Relaxed crystal structures

FeP (P42/mmc), relaxed in PBE:
{"group": "P4_2/mmc", "cell": {"a": 2.615, "c": 7.203}, "sites": [["Fe", "2c", 0, 0.5, 0], ["P", "2e", 0, 0, 0.25]]}
